Relaxed structures from a DFT study of W at the coincidence interface of Ru(0001) with Si-terminated 3C-SiC(111)

They can include metastable forms and reference structures, such as a clean host or a free molecule. Learned potentials proposed many of the starting structures, and made any amorphous part.

A slab (C36Ru83Si36W, net moment 8.7 μB), relaxed in r2SCAN with the first 30 atoms held:
156
Lattice="8.1126 4.6838 0 -8.1126 4.6838 0 0 0 35.72" pbc="T T F"
Si 0.049 0.054 14.022
Si -2.673 1.611 14.022
Si 2.736 1.611 14.022
Si -5.365 3.158 14.022
Si 0.044 3.159 14.022
Si 5.453 3.158 14.022
Si -2.655 4.737 14.022
Si 2.754 4.737 14.022
Si 0.032 6.295 14.022
C 0.943 1.608 14.496
C -1.761 6.291 14.496
C 3.647 6.291 14.496
C -1.761 3.169 14.671
C 3.648 3.169 14.671
C -4.466 4.73 14.707
C 0.943 4.73 14.707
C 6.351 4.73 14.707
C 0.943 7.853 14.671
Ru -1.768 1.61 16.535
Ru -5.817 3.943 16.535
Ru -0.408 3.943 16.535
Ru 5 3.943 16.535
Ru -3.108 3.953 16.535
Ru 2.301 3.953 16.535
Ru -4.472 6.295 16.535
Ru 0.937 6.294 16.535
Ru -0.404 8.637 16.535
Ru 0.943 1.608 16.589
Ru -1.761 6.291 16.589
Ru 3.647 6.291 16.589
Si 0.041 0.045 6.496
Si -2.662 1.607 6.496
Si 2.747 1.607 6.496
Si -5.367 3.17 6.496
Si 0.041 3.17 6.496
Si 5.45 3.17 6.496
Si -2.663 4.729 6.496
Si 2.745 4.729 6.496
Si 0.043 6.291 6.496
C 0.943 1.607 7.086
C -1.761 3.169 7.092
C 3.647 3.169 7.092
C -4.465 4.73 7.093
C 0.943 4.73 7.093
C 6.351 4.73 7.093
C -1.761 6.291 7.086
C 3.647 6.291 7.087
C 0.943 7.853 7.092
Si 0.943 1.608 8.992
Si -1.761 3.169 8.998
Si 3.647 3.169 8.998
Si -4.465 4.73 8.999
Si 0.943 4.73 8.999
Si 6.351 4.73 8.999
Si -1.761 6.291 8.992
Si 3.647 6.291 8.991
Si 0.943 7.853 8.998
C -0.856 1.608 9.605
C -3.565 3.165 9.605
C 1.843 3.165 9.605
C -6.271 4.733 9.605
C -0.862 4.733 9.605
C 4.546 4.733 9.605
C -3.56 6.292 9.605
C 1.849 6.292 9.605
C -0.861 7.849 9.605
Si -0.856 1.608 11.505
Si -3.565 3.165 11.505
Si 1.843 3.166 11.505
Si -6.27 4.733 11.506
Si -0.862 4.733 11.506
Si 4.547 4.733 11.506
Si -3.56 6.292 11.506
Si 1.848 6.292 11.505
Si -0.861 7.849 11.506
C 0.032 0.034 12.114
C -2.647 1.605 12.114
C 2.761 1.605 12.114
C -5.373 3.183 12.114
C 0.036 3.183 12.114
C 5.444 3.183 12.114
C -2.672 4.718 12.114
C 2.736 4.718 12.114
C 0.057 6.289 12.114
Ru -3.103 2.396 18.617
Ru -0.419 2.393 18.618
Ru 2.304 2.396 18.618
Ru -7.167 4.72 18.618
Ru -4.465 4.731 18.62
Ru -1.758 4.718 18.618
Ru 0.943 4.731 18.62
Ru 3.65 4.719 18.618
Ru 6.352 4.731 18.62
Ru -3.124 7.077 18.618
Ru -0.399 7.08 18.618
Ru 2.285 7.077 18.618
Ru -1.76 1.607 20.746
Ru -5.817 3.95 20.747
Ru -3.113 3.95 20.743
Ru 4.999 3.95 20.744
Ru -0.409 3.95 20.747
Ru 2.294 3.95 20.746
Ru -4.464 6.291 20.747
Ru 0.944 6.292 20.744
Ru -0.41 8.634 20.746
Ru 0.943 1.608 20.768
Ru -1.761 6.291 20.759
Ru 3.647 6.292 20.759
Ru -3.111 2.389 22.889
Ru -0.413 2.39 22.891
Ru 2.299 2.39 22.89
Ru -7.17 4.726 22.891
Ru -4.465 4.73 22.896
Ru -1.762 4.728 22.889
Ru 0.943 4.731 22.896
Ru 3.647 4.728 22.889
Ru 6.351 4.73 22.896
Ru -3.115 7.073 22.889
Ru -0.407 7.073 22.889
Ru 2.293 7.073 22.889
Ru -1.763 1.602 25.021
Ru 0.944 1.608 25.03
Ru -3.111 3.95 25.029
Ru 5 3.949 25.03
Ru -5.809 3.951 25.022
Ru -0.403 3.955 25.022
Ru 2.292 3.956 25.021
Ru -4.462 6.285 25.021
Ru -1.76 6.291 25.026
Ru 0.944 6.293 25.029
Ru 3.648 6.292 25.026
Ru -0.415 8.635 25.021
Ru -3.111 2.393 27.161
Ru -0.405 2.389 27.168
Ru 2.297 2.389 27.167
Ru -7.167 4.733 27.168
Ru -4.46 4.731 27.178
Ru -1.761 4.731 27.162
Ru 0.947 4.734 27.178
Ru 3.654 4.731 27.162
Ru 6.354 4.731 27.177
Ru -3.108 7.077 27.162
Ru -0.403 7.071 27.161
Ru 2.296 7.072 27.162
Ru -1.768 1.599 29.223
W 0.946 1.609 29.212
Ru -5.801 3.948 29.223
Ru -3.107 3.95 29.214
Ru 5 3.95 29.214
Ru -0.403 3.965 29.223
Ru 2.296 3.965 29.223
Ru -4.45 6.284 29.223
Ru -1.758 6.294 29.22
Ru 0.948 6.297 29.214
Ru 3.651 6.293 29.22
Ru -0.42 8.63 29.223

A slab (C36Ru84Si36W, net moment 3.1 μB), relaxed in r2SCAN with the first 30 atoms held:
157
Lattice="8.1126 4.6838 0 -8.1126 4.6838 0 0 0 35.72" pbc="T T F"
Si 0.049 0.054 14.022
Si -2.673 1.611 14.022
Si 2.736 1.611 14.022
Si -5.365 3.158 14.022
Si 0.044 3.159 14.022
Si 5.453 3.158 14.022
Si -2.655 4.737 14.022
Si 2.754 4.737 14.022
Si 0.032 6.295 14.022
C 0.943 1.608 14.496
C -1.761 6.291 14.496
C 3.647 6.291 14.496
C -1.761 3.169 14.671
C 3.648 3.169 14.671
C -4.466 4.73 14.707
C 0.943 4.73 14.707
C 6.351 4.73 14.707
C 0.943 7.853 14.671
Ru -1.768 1.61 16.535
Ru -5.817 3.943 16.535
Ru -0.408 3.943 16.535
Ru 5 3.943 16.535
Ru -3.108 3.953 16.535
Ru 2.301 3.953 16.535
Ru -4.472 6.295 16.535
Ru 0.937 6.294 16.535
Ru -0.404 8.637 16.535
Ru 0.943 1.608 16.589
Ru -1.761 6.291 16.589
Ru 3.647 6.291 16.589
W 0.943 1.608 4.782
Si 0.051 0.063 6.491
Si -2.643 1.608 6.477
Si 2.728 1.608 6.491
Si -5.376 3.186 6.477
Si 0.051 3.153 6.491
Si 5.45 3.169 6.494
Si -2.663 4.73 6.494
Si 2.736 4.713 6.477
Si 0.042 6.292 6.494
C 3.647 6.292 7.045
C -1.756 3.173 7.084
C 3.648 3.163 7.084
C -4.465 4.737 7.085
C 0.937 4.728 7.085
C 6.357 4.727 7.085
C -1.761 6.292 7.084
C 0.937 7.856 7.084
C 0.943 1.608 7.193
Si 0.943 1.608 9.031
Si -1.759 3.169 8.994
Si 3.646 3.167 8.994
Si -4.467 4.732 8.995
Si 0.942 4.728 8.995
Si 6.354 4.731 8.995
Si -1.761 6.292 8.99
Si 3.647 6.292 8.969
Si 0.942 7.855 8.994
C -0.861 1.608 9.618
C -3.566 3.164 9.593
C 1.846 3.17 9.618
C -6.268 4.729 9.618
C -0.862 4.733 9.604
C 4.545 4.735 9.593
C -3.56 6.292 9.604
C 1.85 6.292 9.593
C -0.861 7.849 9.604
Si -0.861 1.608 11.511
Si -3.566 3.164 11.5
Si 1.845 3.17 11.511
Si -6.268 4.729 11.511
Si -0.861 4.733 11.505
Si 4.546 4.735 11.5
Si -3.561 6.292 11.505
Si 1.85 6.292 11.5
Si -0.861 7.85 11.505
C 0.032 0.034 12.116
C -2.65 1.606 12.115
C 2.762 1.605 12.116
C -5.371 3.181 12.114
C 0.036 3.184 12.116
C 5.444 3.184 12.111
C -2.673 4.717 12.111
C 2.738 4.72 12.114
C 0.058 6.289 12.111
Ru -3.104 2.396 18.617
Ru -0.42 2.393 18.618
Ru 2.305 2.396 18.617
Ru -7.167 4.719 18.618
Ru -4.465 4.731 18.62
Ru -1.759 4.718 18.618
Ru 0.943 4.731 18.62
Ru 3.65 4.719 18.618
Ru 6.351 4.731 18.62
Ru -3.124 7.077 18.617
Ru -0.4 7.08 18.617
Ru 2.285 7.077 18.617
Ru -1.761 1.608 20.745
Ru -5.819 3.949 20.746
Ru -3.114 3.949 20.745
Ru -0.41 3.949 20.746
Ru 2.295 3.949 20.745
Ru 4.998 3.949 20.746
Ru -4.465 6.291 20.745
Ru 0.944 6.292 20.745
Ru -0.409 8.633 20.745
Ru 0.942 1.607 20.759
Ru -1.762 6.291 20.759
Ru 3.646 6.291 20.759
Ru -3.111 2.389 22.889
Ru -0.413 2.389 22.89
Ru 2.297 2.389 22.889
Ru -7.171 4.726 22.89
Ru -4.467 4.73 22.895
Ru -1.763 4.726 22.89
Ru 0.942 4.729 22.895
Ru 3.646 4.726 22.89
Ru 6.35 4.73 22.895
Ru -3.117 7.073 22.89
Ru -0.407 7.073 22.889
Ru 2.291 7.073 22.89
Ru -1.762 1.608 25.027
Ru 0.942 1.607 25.026
Ru -5.818 3.949 25.027
Ru -3.113 3.949 25.027
Ru -0.41 3.949 25.027
Ru 2.296 3.949 25.027
Ru 4.998 3.949 25.027
Ru -4.466 6.292 25.027
Ru -1.762 6.291 25.026
Ru 0.943 6.292 25.027
Ru 3.646 6.291 25.026
Ru -0.409 8.633 25.027
Ru -3.112 2.389 27.162
Ru -0.408 2.389 27.163
Ru 2.296 2.389 27.162
Ru -7.168 4.731 27.163
Ru -4.464 4.731 27.165
Ru -1.76 4.731 27.163
Ru 0.945 4.731 27.165
Ru 3.648 4.731 27.163
Ru 6.353 4.731 27.165
Ru -3.112 7.073 27.163
Ru -0.408 7.072 27.162
Ru 2.297 7.073 27.163
Ru -1.759 1.609 29.208
Ru 0.944 1.608 29.211
Ru -3.111 3.949 29.208
Ru 2.297 3.949 29.208
Ru -5.817 3.95 29.208
Ru -0.408 3.95 29.208
Ru 5 3.95 29.208
Ru -4.463 6.293 29.208
Ru -1.76 6.292 29.211
Ru 0.945 6.293 29.208
Ru 3.648 6.292 29.211
Ru -0.407 8.633 29.208

A slab (C36Ru84Si36W, net moment 0.8 μB), relaxed in r2SCAN with the first 30 atoms held:
157
Lattice="8.1126 4.6838 0 -8.1126 4.6838 0 0 0 35.72" pbc="T T F"
Si 0.049 0.054 14.022
Si -2.673 1.611 14.022
Si 2.736 1.611 14.022
Si -5.365 3.158 14.022
Si 0.044 3.159 14.022
Si 5.453 3.158 14.022
Si -2.655 4.737 14.022
Si 2.754 4.737 14.022
Si 0.032 6.295 14.022
C 0.943 1.608 14.496
C -1.761 6.291 14.496
C 3.647 6.291 14.496
C -1.761 3.169 14.671
C 3.648 3.169 14.671
C -4.466 4.73 14.707
C 0.943 4.73 14.707
C 6.351 4.73 14.707
C 0.943 7.853 14.671
Ru -1.768 1.61 16.535
Ru -5.817 3.943 16.535
Ru -0.408 3.943 16.535
Ru 5 3.943 16.535
Ru -3.108 3.953 16.535
Ru 2.301 3.953 16.535
Ru -4.472 6.295 16.535
Ru 0.937 6.294 16.535
Ru -0.404 8.637 16.535
Ru 0.943 1.608 16.589
Ru -1.761 6.291 16.589
Ru 3.647 6.291 16.589
W 0.938 1.597 4.791
Si 0.049 0.054 6.494
Si -2.64 1.61 6.478
Si 2.728 1.606 6.494
Si -5.372 3.193 6.483
Si 0.05 3.15 6.496
Si 5.449 3.166 6.497
Si -2.665 4.73 6.497
Si 2.737 4.723 6.483
Si 0.043 6.288 6.493
C 3.65 6.296 7.045
C -1.755 3.174 7.086
C 3.645 3.166 7.079
C -4.463 4.74 7.091
C 0.939 4.724 7.086
C 6.355 4.725 7.086
C -1.76 6.29 7.083
C 0.941 7.85 7.084
C 0.942 1.603 7.193
Si 0.943 1.606 9.031
Si -1.758 3.169 8.996
Si 3.644 3.168 8.992
Si -4.466 4.734 8.999
Si 0.943 4.726 8.995
Si 6.354 4.73 8.996
Si -1.76 6.292 8.989
Si 3.648 6.293 8.969
Si 0.944 7.853 8.994
C -0.862 1.608 9.618
C -3.566 3.165 9.595
C 1.845 3.168 9.618
C -6.268 4.727 9.619
C -0.861 4.733 9.605
C 4.545 4.735 9.592
C -3.56 6.294 9.604
C 1.851 6.291 9.593
C -0.86 7.849 9.604
Si -0.861 1.608 11.511
Si -3.566 3.165 11.501
Si 1.845 3.169 11.511
Si -6.268 4.729 11.512
Si -0.862 4.733 11.505
Si 4.546 4.734 11.5
Si -3.561 6.293 11.505
Si 1.85 6.291 11.5
Si -0.861 7.85 11.504
C 0.032 0.034 12.116
C -2.65 1.605 12.115
C 2.762 1.605 12.116
C -5.371 3.181 12.115
C 0.036 3.184 12.116
C 5.444 3.185 12.111
C -2.673 4.717 12.111
C 2.738 4.72 12.115
C 0.059 6.29 12.111
Ru -3.104 2.396 18.617
Ru -0.42 2.393 18.618
Ru 2.305 2.396 18.617
Ru -7.167 4.719 18.618
Ru -4.465 4.731 18.62
Ru -1.759 4.718 18.618
Ru 0.943 4.731 18.62
Ru 3.65 4.719 18.618
Ru 6.351 4.731 18.62
Ru -3.124 7.077 18.618
Ru -0.4 7.08 18.617
Ru 2.284 7.077 18.618
Ru -1.761 1.608 20.745
Ru -5.819 3.949 20.746
Ru -3.114 3.949 20.745
Ru -0.41 3.949 20.746
Ru 2.295 3.949 20.745
Ru 4.998 3.949 20.746
Ru -4.465 6.291 20.745
Ru 0.943 6.292 20.745
Ru -0.41 8.633 20.745
Ru 0.942 1.607 20.759
Ru -1.762 6.291 20.759
Ru 3.646 6.291 20.759
Ru -3.111 2.389 22.89
Ru -0.413 2.389 22.89
Ru 2.297 2.389 22.89
Ru -7.171 4.726 22.89
Ru -4.467 4.729 22.895
Ru -1.763 4.726 22.89
Ru 0.942 4.729 22.895
Ru 3.646 4.726 22.89
Ru 6.35 4.729 22.895
Ru -3.117 7.073 22.89
Ru -0.407 7.073 22.89
Ru 2.291 7.073 22.89
Ru -1.762 1.608 25.027
Ru 0.942 1.607 25.026
Ru -5.819 3.949 25.027
Ru -3.113 3.949 25.027
Ru -0.41 3.949 25.027
Ru 2.295 3.949 25.027
Ru 4.998 3.949 25.027
Ru -4.466 6.292 25.027
Ru -1.762 6.291 25.026
Ru 0.942 6.292 25.027
Ru 3.646 6.291 25.026
Ru -0.409 8.633 25.027
Ru -3.113 2.388 27.163
Ru -0.408 2.389 27.163
Ru 2.296 2.389 27.163
Ru -7.169 4.731 27.163
Ru -4.464 4.731 27.165
Ru -1.76 4.731 27.163
Ru 0.944 4.731 27.165
Ru 3.648 4.731 27.163
Ru 6.353 4.731 27.165
Ru -3.112 7.073 27.163
Ru -0.408 7.072 27.163
Ru 2.296 7.073 27.163
Ru -1.76 1.609 29.209
Ru 0.944 1.608 29.211
Ru -3.111 3.949 29.208
Ru 2.297 3.949 29.208
Ru -5.817 3.95 29.209
Ru -0.408 3.95 29.209
Ru 5 3.95 29.209
Ru -4.464 6.293 29.209
Ru -1.76 6.292 29.211
Ru 0.945 6.293 29.209
Ru 3.648 6.292 29.211
Ru -0.407 8.633 29.208
